Relaxed structures from a DFT study of these cases:
- (cyclopentadienyl)tris(dimethylamido)hafnium adsorbed on a full inhibitor layer of ethanol (bound by EtOH → C2H5O* + ½ H2; 5.7 per nm²) on bare Ru(0001)
- the reaction HfCp(NMe2)3 → C11H22HfN3* + H* (by C-H scission; HfCp(NMe2)3 = (cyclopentadienyl)tris(dimethylamido)hafnium) at a full inhibitor layer of ethanol (bound by EtOH → C2H5O* + ½ H2; 5.7 per nm²) on bare Ru(0001)
- the reaction [C2H5O]* + HfCp(NMe2)3 → NMe2* + [C2H5O]Hf(C5H5)(NMe2)2 (HfCp(NMe2)3 = (cyclopentadienyl)tris(dimethylamido)hafnium) at a full inhibitor layer of ethanol (bound by EtOH → C2H5O* + ½ H2; 5.7 per nm²) on bare Ru(0001)
- the reaction HfCp(NMe2)3 → Hf(C5H5)(NMe2)2* + NMe2* (HfCp(NMe2)3 = (cyclopentadienyl)tris(dimethylamido)hafnium) at a full inhibitor layer of ethanol (bound by EtOH → C2H5O* + ½ H2; 5.7 per nm²) on bare Ru(0001)
- (cyclopentadienyl)tris(dimethylamido)hafnium adsorbed on a full inhibitor layer of ethanol (bound by EtOH → C2H5O* + ½ H2; 5.7 per nm²), less one molecule per cell, on bare Ru(0001)
- the reaction [C2H5O]* + HfCp(NMe2)3 → NMe2* + [C2H5O]Hf(C5H5)(NMe2)2 (HfCp(NMe2)3 = (cyclopentadienyl)tris(dimethylamido)hafnium) at a full inhibitor layer of ethanol (bound by EtOH → C2H5O* + ½ H2; 5.7 per nm²), less one molecule per cell, on bare Ru(0001)
- the reaction HfCp(NMe2)3 → C11H22HfN3* + H* (by C-H scission; HfCp(NMe2)3 = (cyclopentadienyl)tris(dimethylamido)hafnium) at a full inhibitor layer of ethanol (bound by EtOH → C2H5O* + ½ H2; 5.7 per nm²), less one molecule per cell, on bare Ru(0001)
- the reaction HfCp(NMe2)3 → Hf(C5H5)(NMe2)2* + NMe2* (HfCp(NMe2)3 = (cyclopentadienyl)tris(dimethylamido)hafnium) at a full inhibitor layer of ethanol (bound by EtOH → C2H5O* + ½ H2; 5.7 per nm²), less one molecule per cell, on bare Ru(0001)

They can include metastable forms and reference structures, such as a clean host or a free molecule. Learned potentials proposed many of the starting structures, and made any amorphous part.

A slab (C27H63HfN3O8Ru100), relaxed in r2SCAN+rVV10 with the first 50 atoms held:
202
Lattice="13.485 0 0 -6.7425 11.6784 0 0 0 30" pbc="T T F"
Ru 0 1.557 6
Ru 2.697 1.557 6
Ru 5.394 1.557 6
Ru 8.091 1.557 6
Ru 10.788 1.557 6
Ru -1.349 3.893 6
Ru 1.348 3.893 6
Ru 4.045 3.893 6
Ru 6.742 3.893 6
Ru 9.439 3.893 6
Ru -2.697 6.229 6
Ru 0 6.229 6
Ru 2.697 6.229 6
Ru 5.394 6.229 6
Ru 8.091 6.229 6
Ru -4.046 8.564 6
Ru -1.349 8.564 6
Ru 1.348 8.564 6
Ru 4.045 8.564 6
Ru 6.742 8.564 6
Ru -5.394 10.9 6
Ru -2.697 10.9 6
Ru 0 10.9 6
Ru 2.697 10.9 6
Ru 5.394 10.9 6
Ru 1.348 0.779 8.126
Ru 4.045 0.779 8.126
Ru 6.742 0.779 8.126
Ru 9.439 0.779 8.126
Ru 12.136 0.779 8.126
Ru 0 3.114 8.126
Ru 2.697 3.114 8.126
Ru 5.394 3.114 8.126
Ru 8.091 3.114 8.126
Ru 10.788 3.114 8.126
Ru -1.349 5.45 8.126
Ru 1.348 5.45 8.126
Ru 4.045 5.45 8.126
Ru 6.742 5.45 8.126
Ru 9.439 5.45 8.126
Ru -2.697 7.786 8.126
Ru 0 7.786 8.126
Ru 2.697 7.786 8.126
Ru 5.394 7.786 8.126
Ru 8.091 7.786 8.126
Ru -4.046 10.121 8.126
Ru -1.349 10.121 8.126
Ru 1.348 10.121 8.126
Ru 4.045 10.121 8.126
Ru 6.742 10.121 8.126
Ru 2.683 1.55 10.241
Ru 0.021 1.551 10.24
Ru 10.776 1.556 10.248
Ru -1.354 3.904 10.247
Ru 4.054 3.905 10.241
Ru 0.004 6.227 10.226
Ru 8.095 6.236 10.244
Ru -4.056 8.556 10.238
Ru -1.331 8.564 10.247
Ru -2.693 10.905 10.249
Ru -0.006 10.898 10.247
Ru 2.718 10.887 10.247
Ru 5.406 1.554 10.252
Ru 8.089 1.569 10.26
Ru 1.353 3.902 10.278
Ru 6.737 3.886 10.252
Ru 9.439 3.888 10.255
Ru -2.697 6.215 10.278
Ru 2.699 6.221 10.273
Ru 5.39 6.227 10.269
Ru 1.344 8.564 10.264
Ru 4.054 8.575 10.257
Ru 6.744 8.559 10.26
Ru -5.391 10.909 10.268
Ru 5.387 10.889 10.274
Ru 6.777 0.749 12.314
Ru 4.05 0.822 12.292
Ru 9.395 0.764 12.303
Ru 12.116 0.822 12.276
Ru -0.026 3.085 12.288
Ru 2.741 3.107 12.291
Ru 5.351 3.097 12.313
Ru 10.834 3.096 12.314
Ru 8.09 3.151 12.32
Ru 6.773 5.447 12.32
Ru 9.417 5.429 12.309
Ru -1.33 5.47 12.311
Ru 1.345 5.458 12.332
Ru 4.041 5.473 12.303
Ru 5.414 7.746 12.298
Ru -2.723 7.813 12.29
Ru 0.016 7.755 12.315
Ru 2.732 7.783 12.303
Ru 8.065 7.785 12.295
Ru -4.008 10.081 12.289
Ru -1.383 10.087 12.312
Ru 1.324 10.145 12.29
Ru 6.766 10.092 12.305
Ru 1.341 0.747 12.36
Ru 4.056 10.094 12.368
O -0.065 6.227 13.849
O -1.323 2.374 13.853
O 4.013 2.366 13.865
O 8.099 4.697 13.875
O -2.694 9.322 13.859
O 1.348 11.646 13.853
H 2.894 8.289 14.343
H 7.273 10.291 14.337
O 1.292 0.563 14.358
O 4.052 10.032 14.369
H 6.09 11.586 14.675
H 5.292 7.659 14.764
C -6.346 11.305 14.853
C 3.557 8.92 15.021
H 2.997 4.576 15.101
H 4.765 4.508 15.205
H 9.262 6.694 15.231
C -1.251 2.484 15.272
C 3.808 2.584 15.259
C 8.154 4.859 15.287
C -0.274 6.289 15.262
H 7.504 6.913 15.259
C -2.698 9.424 15.278
H -1.574 11.242 15.265
H -3.331 11.475 15.312
C 1.291 11.64 15.276
H 6.469 1.424 15.388
H 8.091 2.102 15.425
H -1.341 6.484 15.426
H 0.417 8.318 15.36
H 2.846 2.123 15.51
H -1.304 3.548 15.527
H 11.143 0.661 15.649
H -0.271 2.103 15.573
H 10.149 2.122 15.579
C 3.837 4.06 15.581
C 4.64 8.016 15.577
H -3.655 9.026 15.64
H 0.655 10.8 15.582
H 2.305 11.457 15.644
H 8.997 4.264 15.661
H 7.227 4.451 15.711
H -0.032 5.308 15.682
C 8.329 6.314 15.657
H -1.893 8.788 15.665
C -2.508 10.862 15.689
C 7.478 1.271 15.778
H 4.595 2.055 15.808
H 1.641 7.112 15.772
H 2.868 9.23 15.826
C 11.105 1.72 15.919
C 0.585 7.366 15.875
H 4.208 7.136 16.063
H 5.261 8.554 16.296
C -6.139 11.061 16.339
H -5.142 10.67 16.544
H 3.787 4.205 16.664
H 8.358 6.432 16.744
H 6.602 10.357 16.716
H -2.463 10.953 16.778
H 0.49 0.327 16.88
H 7.448 1.291 16.871
H 0.351 7.482 16.936
H 11.158 1.814 17.007
H 1.529 3.046 16.958
H 5.863 3.341 17.549
H 2.053 5.595 17.598
C 1.193 3.555 17.851
H 5.126 5.676 17.874
H 2.828 1.108 18.062
C 1.464 4.906 18.185
C 5.587 3.145 18.598
H 5.3 2.094 18.68
H 0.04 1.981 18.925
C 0.399 2.999 18.88
C 4.889 5.4 18.915
C 2.894 0.57 19.014
N 4.514 4.007 19.039
H -2.946 11.619 18.966
H -4.715 11.571 19.073
H 6.499 3.294 19.199
H 4.085 6.057 19.259
C 0.845 5.18 19.423
H 5.781 5.631 19.519
Hf 2.706 3.478 19.853
C 0.194 3.997 19.858
H 0.884 6.117 19.957
N 2.954 1.48 20.137
H -0.359 3.874 20.777
H 3.973 0.144 21.418
C 3.062 0.761 21.388
H 2.208 0.082 21.538
H 4.828 3.557 21.688
N 2.829 4.244 21.74
H 3.092 1.455 22.229
H 0.963 5.09 22.204
C 4.147 4.104 22.345
C 1.951 4.957 22.639
H 4.601 5.083 22.556
H 2.352 5.952 22.887
H 4.09 3.557 23.298
H 1.83 4.418 23.591

A slab (C27H63HfN3O8Ru100), relaxed in r2SCAN+rVV10 with the first 50 atoms held:
202
Lattice="13.485 0 0 -6.7425 11.6784 0 0 0 30" pbc="T T F"
Ru 0 1.557 6
Ru 2.697 1.557 6
Ru 5.394 1.557 6
Ru 8.091 1.557 6
Ru 10.788 1.557 6
Ru -1.349 3.893 6
Ru 1.348 3.893 6
Ru 4.045 3.893 6
Ru 6.742 3.893 6
Ru 9.439 3.893 6
Ru -2.697 6.229 6
Ru 0 6.229 6
Ru 2.697 6.229 6
Ru 5.394 6.229 6
Ru 8.091 6.229 6
Ru -4.046 8.564 6
Ru -1.349 8.564 6
Ru 1.348 8.564 6
Ru 4.045 8.564 6
Ru 6.742 8.564 6
Ru -5.394 10.9 6
Ru -2.697 10.9 6
Ru 0 10.9 6
Ru 2.697 10.9 6
Ru 5.394 10.9 6
Ru 1.348 0.779 8.126
Ru 4.045 0.779 8.126
Ru 6.742 0.779 8.126
Ru 9.439 0.779 8.126
Ru 12.136 0.779 8.126
Ru 0 3.114 8.126
Ru 2.697 3.114 8.126
Ru 5.394 3.114 8.126
Ru 8.091 3.114 8.126
Ru 10.788 3.114 8.126
Ru -1.349 5.45 8.126
Ru 1.348 5.45 8.126
Ru 4.045 5.45 8.126
Ru 6.742 5.45 8.126
Ru 9.439 5.45 8.126
Ru -2.697 7.786 8.126
Ru 0 7.786 8.126
Ru 2.697 7.786 8.126
Ru 5.394 7.786 8.126
Ru 8.091 7.786 8.126
Ru -4.046 10.121 8.126
Ru -1.349 10.121 8.126
Ru 1.348 10.121 8.126
Ru 4.045 10.121 8.126
Ru 6.742 10.121 8.126
Ru 0.021 1.548 10.244
Ru 2.678 1.552 10.246
Ru -1.355 3.906 10.246
Ru 4.054 3.9 10.247
Ru 0 6.224 10.223
Ru 8.098 6.24 10.244
Ru -4.059 8.554 10.239
Ru -1.329 8.566 10.248
Ru 4.05 8.567 10.217
Ru -2.693 10.905 10.249
Ru -0.008 10.903 10.244
Ru 2.716 10.899 10.244
Ru 5.408 1.554 10.256
Ru 8.085 1.571 10.262
Ru 10.779 1.557 10.251
Ru 1.356 3.9 10.277
Ru 6.735 3.886 10.257
Ru 9.439 3.887 10.253
Ru -2.695 6.213 10.274
Ru 2.699 6.226 10.268
Ru 5.395 6.23 10.279
Ru 6.744 8.55 10.268
Ru 1.344 8.558 10.275
Ru -5.385 10.914 10.267
Ru 5.384 10.902 10.271
Ru 9.405 0.749 12.314
Ru 4.049 0.822 12.297
Ru 6.78 0.75 12.322
Ru 12.106 0.814 12.295
Ru -0.025 3.085 12.289
Ru 2.735 3.108 12.302
Ru 5.354 3.101 12.321
Ru 10.836 3.096 12.314
Ru 8.087 3.157 12.322
Ru 4.035 5.44 12.301
Ru 6.774 5.448 12.322
Ru 9.422 5.427 12.309
Ru -1.336 5.462 12.315
Ru 1.356 5.458 12.33
Ru -2.719 7.814 12.288
Ru 0.02 7.756 12.317
Ru 2.74 7.805 12.312
Ru 5.399 7.789 12.337
Ru 8.057 7.784 12.298
Ru -4.008 10.083 12.287
Ru -1.384 10.086 12.313
Ru 4.052 10.099 12.312
Ru 6.766 10.119 12.297
Ru 1.319 10.151 12.291
Ru 1.34 0.739 12.382
O -1.324 2.373 13.842
O -0.031 6.212 13.83
O 4.014 2.348 13.875
O 8.129 4.689 13.881
O 4.077 8.639 13.855
O -2.666 9.312 13.862
O 1.341 11.636 13.869
H 6.683 10.577 14.309
O 1.249 0.529 14.397
H -5.086 10.196 14.656
C -5.862 10.959 14.853
H 2.966 4.479 15.136
H 9.737 6.399 15.207
H 8.068 6.976 15.231
H -1.569 11.257 15.236
H 6.453 1.431 15.312
C -1.279 2.407 15.264
C 3.761 2.486 15.27
C 8.273 4.832 15.288
C -0.069 6.198 15.253
C 4.199 8.798 15.269
C -2.547 9.359 15.276
C 1.224 11.596 15.286
H 4.714 4.404 15.413
H 5.894 7.501 15.406
H 0.835 8.135 15.427
H 11.234 0.508 15.465
H 10.143 1.893 15.501
H 2.797 2.004 15.462
H 1.98 6.79 15.495
H 4.758 9.723 15.453
H 0.563 10.76 15.545
H -3.311 11.364 15.471
H 8.079 2.05 15.55
H -0.285 2.062 15.559
H -1.406 3.449 15.582
H 9.003 4.088 15.631
H 0.089 5.163 15.574
C 8.748 6.223 15.642
H -1.076 6.503 15.565
H -1.663 8.774 15.559
C 3.756 3.941 15.673
H 4.351 6.692 15.685
H -3.432 8.876 15.711
H 3.191 8.921 15.682
C -2.42 10.79 15.736
H 2.216 11.389 15.706
C 7.411 1.225 15.798
C 11.118 1.532 15.832
H 4.538 1.94 15.817
H 7.305 4.607 15.754
C 0.987 7.121 15.811
C 4.91 7.612 15.87
C -6.194 10.945 16.339
H 6.475 11.628 16.576
H 8.802 6.347 16.727
H 7.009 9.935 16.651
H 3.593 4.037 16.751
H -2.268 10.835 16.817
H 7.266 1.194 16.882
H 11.152 1.533 16.925
H 0.948 7.142 16.904
H 5.034 7.74 16.949
H -5.312 11.246 16.911
H 1.445 2.024 17.12
H 1.316 4.686 17.331
C 0.949 2.572 17.907
H 3.341 1.196 17.973
C 0.859 3.979 18.005
H 3.473 6.195 17.973
H 5.376 4.609 18.175
H 4.795 0.612 18.78
C 3.705 0.728 18.889
H -3.466 11.391 18.941
C 0.25 2.009 19.002
C 3.294 5.986 19.039
H 0.143 0.954 19.208
C 0.103 4.29 19.158
C 5.059 4.394 19.208
H 2.243 6.198 19.249
H 5.311 3.357 19.435
N 3.637 4.623 19.389
H -0.138 5.28 19.519
H 3.894 6.707 19.615
C -0.27 3.071 19.777
H 5.653 5.044 19.868
Hf 2.274 3.23 19.987
N 3.378 1.517 20.057
H -0.851 2.976 20.681
H 5.009 0.792 21.188
C 3.915 0.898 21.253
H -3.237 11.564 21.404
N 2.089 3.661 21.969
H 3.327 5.347 22.041
H 3.684 1.498 22.132
H 0.831 2.002 22.29
C 2.667 4.773 22.692
C 1.228 2.871 22.823
H 1.895 5.451 23.088
H 0.373 3.451 23.205
H 3.257 4.424 23.554
H 1.777 2.49 23.698

A slab (C16H40O8Ru100), relaxed in r2SCAN+rVV10 with the first 50 atoms held:
164
Lattice="13.485 0 0 -6.7425 11.6784 0 0 0 25" pbc="T T F"
Ru 0 1.557 6
Ru 2.697 1.557 6
Ru 5.394 1.557 6
Ru 8.091 1.557 6
Ru 10.788 1.557 6
Ru -1.349 3.893 6
Ru 1.348 3.893 6
Ru 4.045 3.893 6
Ru 6.742 3.893 6
Ru 9.439 3.893 6
Ru -2.697 6.229 6
Ru 0 6.229 6
Ru 2.697 6.229 6
Ru 5.394 6.229 6
Ru 8.091 6.229 6
Ru -4.046 8.564 6
Ru -1.349 8.564 6
Ru 1.348 8.564 6
Ru 4.045 8.564 6
Ru 6.742 8.564 6
Ru -5.394 10.9 6
Ru -2.697 10.9 6
Ru 0 10.9 6
Ru 2.697 10.9 6
Ru 5.394 10.9 6
Ru 1.348 0.779 8.126
Ru 4.045 0.779 8.126
Ru 6.742 0.779 8.126
Ru 9.439 0.779 8.126
Ru 12.136 0.779 8.126
Ru 0 3.114 8.126
Ru 2.697 3.114 8.126
Ru 5.394 3.114 8.126
Ru 8.091 3.114 8.126
Ru 10.788 3.114 8.126
Ru -1.349 5.45 8.126
Ru 1.348 5.45 8.126
Ru 4.045 5.45 8.126
Ru 6.742 5.45 8.126
Ru 9.439 5.45 8.126
Ru -2.697 7.786 8.126
Ru 0 7.786 8.126
Ru 2.697 7.786 8.126
Ru 5.394 7.786 8.126
Ru 8.091 7.786 8.126
Ru -4.046 10.121 8.126
Ru -1.349 10.121 8.126
Ru 1.348 10.121 8.126
Ru 4.045 10.121 8.126
Ru 6.742 10.121 8.126
Ru 0.018 1.547 10.242
Ru 2.679 1.551 10.245
Ru -1.355 3.906 10.248
Ru 4.053 3.9 10.246
Ru 0 6.224 10.224
Ru 8.097 6.238 10.244
Ru -4.057 8.554 10.238
Ru -1.33 8.565 10.249
Ru 4.049 8.566 10.218
Ru -0.008 10.901 10.244
Ru 2.714 10.899 10.244
Ru 5.404 1.555 10.255
Ru 8.086 1.57 10.261
Ru 10.779 1.558 10.253
Ru 1.356 3.9 10.274
Ru 6.735 3.887 10.257
Ru 9.44 3.887 10.254
Ru -2.695 6.214 10.277
Ru 2.698 6.225 10.269
Ru 5.396 6.23 10.278
Ru 1.344 8.558 10.278
Ru 6.744 8.55 10.268
Ru -5.386 10.912 10.265
Ru -2.693 10.906 10.25
Ru 5.385 10.902 10.271
Ru 6.78 0.75 12.317
Ru 9.405 0.749 12.312
Ru 4.046 0.822 12.296
Ru 12.108 0.813 12.293
Ru -0.022 3.084 12.285
Ru 2.734 3.109 12.298
Ru 5.352 3.099 12.32
Ru 10.837 3.095 12.315
Ru 8.088 3.156 12.318
Ru 4.037 5.441 12.3
Ru 6.776 5.447 12.32
Ru 9.424 5.426 12.307
Ru -1.332 5.463 12.316
Ru 1.353 5.456 12.327
Ru 0.018 7.749 12.318
Ru -2.718 7.814 12.289
Ru 2.742 7.805 12.311
Ru 5.399 7.787 12.337
Ru 8.059 7.784 12.296
Ru -4.007 10.082 12.286
Ru -1.383 10.086 12.313
Ru 4.053 10.094 12.31
Ru 6.766 10.115 12.294
Ru 1.321 10.152 12.289
Ru 1.337 0.736 12.375
O -1.315 2.375 13.846
O -0.015 6.2 13.84
O 3.995 2.356 13.878
O 8.121 4.695 13.88
O 4.078 8.642 13.857
O -2.669 9.321 13.868
O 1.333 11.638 13.871
H 6.675 10.571 14.306
O 1.23 0.536 14.381
H -5.096 10.211 14.676
C -5.878 10.971 14.852
H 3.037 4.548 15.102
H 9.675 6.445 15.218
H 7.992 6.988 15.219
H 6.43 1.45 15.297
C -1.308 2.422 15.267
C 3.742 2.525 15.272
C 8.241 4.849 15.287
C -0.014 6.206 15.266
C 4.164 8.832 15.268
C -2.581 9.385 15.285
H -1.616 11.293 15.266
C 1.193 11.605 15.286
H 10.114 1.883 15.418
H 4.781 4.405 15.378
H 1.996 6.923 15.404
H 0.774 8.198 15.405
H 4.776 9.724 15.448
H -3.366 11.387 15.432
H 11.221 0.512 15.465
H 2.756 2.092 15.477
H 8.06 2.06 15.527
H 5.777 7.448 15.54
H 0.519 10.777 15.539
H -0.319 2.089 15.598
H -1.458 3.466 15.568
C 3.805 3.987 15.646
H 8.979 4.119 15.646
H 0.216 5.189 15.603
C 8.685 6.251 15.641
H -1.027 6.463 15.599
H -1.698 8.811 15.593
H 3.153 9.032 15.64
H 7.271 4.609 15.74
H 4.176 6.729 15.725
H -3.47 8.896 15.703
C -2.483 10.823 15.736
H 2.175 11.389 15.722
C 7.387 1.242 15.784
C 11.076 1.542 15.805
H 4.493 1.953 15.827
C 1.006 7.195 15.776
C 4.771 7.62 15.931
C -6.225 10.984 16.334
H 6.412 11.638 16.541
H 3.647 4.117 16.721
H 8.723 6.381 16.726
H 7.017 9.974 16.673
H -2.374 10.883 16.823
H 7.244 1.223 16.868
H 11.053 1.561 16.898
H 1.025 7.209 16.869
H -5.364 11.344 16.903
H 4.826 7.762 17.014

A slab (C16H40O8Ru100), relaxed in r2SCAN+rVV10 with the first 50 atoms held:
164
Lattice="13.485 0 0 -6.7425 11.6784 0 0 0 25" pbc="T T F"
Ru 0 1.557 6
Ru 2.697 1.557 6
Ru 5.394 1.557 6
Ru 8.091 1.557 6
Ru 10.788 1.557 6
Ru -1.349 3.893 6
Ru 1.348 3.893 6
Ru 4.045 3.893 6
Ru 6.742 3.893 6
Ru 9.439 3.893 6
Ru -2.697 6.229 6
Ru 0 6.229 6
Ru 2.697 6.229 6
Ru 5.394 6.229 6
Ru 8.091 6.229 6
Ru -4.046 8.564 6
Ru -1.349 8.564 6
Ru 1.348 8.564 6
Ru 4.045 8.564 6
Ru 6.742 8.564 6
Ru -5.394 10.9 6
Ru -2.697 10.9 6
Ru 0 10.9 6
Ru 2.697 10.9 6
Ru 5.394 10.9 6
Ru 1.348 0.779 8.126
Ru 4.045 0.779 8.126
Ru 6.742 0.779 8.126
Ru 9.439 0.779 8.126
Ru 12.136 0.779 8.126
Ru 0 3.114 8.126
Ru 2.697 3.114 8.126
Ru 5.394 3.114 8.126
Ru 8.091 3.114 8.126
Ru 10.788 3.114 8.126
Ru -1.349 5.45 8.126
Ru 1.348 5.45 8.126
Ru 4.045 5.45 8.126
Ru 6.742 5.45 8.126
Ru 9.439 5.45 8.126
Ru -2.697 7.786 8.126
Ru 0 7.786 8.126
Ru 2.697 7.786 8.126
Ru 5.394 7.786 8.126
Ru 8.091 7.786 8.126
Ru -4.046 10.121 8.126
Ru -1.349 10.121 8.126
Ru 1.348 10.121 8.126
Ru 4.045 10.121 8.126
Ru 6.742 10.121 8.126
Ru 0.014 1.56 10.245
Ru 5.396 1.553 10.24
Ru 8.086 1.572 10.249
Ru 10.778 1.56 10.246
Ru -1.356 3.897 10.246
Ru 4.045 3.902 10.249
Ru 0.004 6.227 10.227
Ru 5.395 6.224 10.221
Ru -1.338 8.565 10.249
Ru 6.735 8.561 10.248
Ru -5.399 10.9 10.224
Ru 2.71 10.891 10.248
Ru 2.685 1.559 10.252
Ru 1.358 3.897 10.287
Ru 6.754 3.886 10.264
Ru 9.438 3.891 10.262
Ru -2.712 6.217 10.266
Ru 2.7 6.214 10.274
Ru 8.101 6.214 10.261
Ru -4.04 8.556 10.256
Ru 1.344 8.568 10.274
Ru 4.052 8.577 10.264
Ru -2.685 10.895 10.288
Ru -0.018 10.895 10.253
Ru 5.379 10.891 10.269
Ru 1.337 0.734 12.301
Ru 4.07 0.815 12.307
Ru 6.783 0.758 12.308
Ru 9.382 0.78 12.297
Ru 12.116 0.83 12.278
Ru -0.021 3.079 12.303
Ru 2.732 3.093 12.318
Ru 5.379 3.067 12.298
Ru 10.808 3.108 12.325
Ru 8.098 3.15 12.306
Ru 6.742 5.446 12.321
Ru 9.441 5.441 12.313
Ru -1.332 5.461 12.301
Ru 1.344 5.452 12.326
Ru 4.064 5.469 12.314
Ru 8.128 7.748 12.283
Ru -2.706 7.81 12.33
Ru 0.02 7.751 12.305
Ru 2.701 7.794 12.29
Ru 5.417 7.751 12.291
Ru -4.102 10.136 12.281
Ru 1.333 10.147 12.302
Ru 6.758 10.129 12.282
Ru -1.388 10.052 12.356
Ru 4.051 10.102 12.369
O -0.023 6.118 13.844
O 8.056 0.049 13.867
O -1.343 2.358 13.861
O 4.114 2.386 13.892
O 5.461 6.236 13.85
O -5.575 10.938 13.868
O -1.955 8.814 14.041
O 4.116 10.088 14.358
H 3.416 8.157 14.627
H -3.818 9.393 14.748
H 2.254 9.437 14.979
H 3.519 4.653 15.129
H 7.746 6.937 15.079
C -2.819 9.133 15.126
C 3.325 9.185 15.063
C -0.01 5.852 15.246
H 6.557 8.256 15.161
C -5.929 11.063 15.244
H -1.003 11.659 15.164
C 7.863 0.228 15.266
H 9.938 2.06 15.326
C 12.036 2.428 15.281
C 4.292 2.653 15.285
C 5.701 6.298 15.257
H 6.5 11.352 15.296
H 10.927 0.59 15.409
H 1.671 1.339 15.361
H 5.342 2.925 15.447
H 0.283 4.805 15.38
H 7.824 1.306 15.463
H -3.244 7.068 15.542
H -0.119 10.163 15.482
H -1.556 3.483 15.556
H 2.321 3.455 15.613
H 5.949 5.287 15.598
H -1.033 5.976 15.614
H 1.959 6.637 15.565
C 6.817 7.269 15.556
H -2.42 10.012 15.644
C 10.849 1.628 15.748
H -0.512 2.052 15.707
C 3.364 3.757 15.737
H 4.769 6.611 15.743
H 7.655 10.076 15.713
C -0.154 11.232 15.708
H 4.096 1.731 15.84
H 0.655 7.819 15.787
H 1.994 11.494 15.781
H 2.751 0.042 15.887
C 1.718 0.392 15.907
C 0.947 6.779 15.951
C -2.917 7.963 16.08
H -1.949 7.763 16.542
C 3.738 9.158 16.527
H 6.983 7.346 16.634
H 4.796 8.91 16.619
H 10.773 1.647 16.839
H 3.54 4.004 16.788
H -0.312 11.369 16.782
H 1.423 0.564 16.946
H -3.64 8.178 16.872
H 0.949 6.577 17.026
H 3.584 10.143 16.975
H 3.151 8.426 17.088
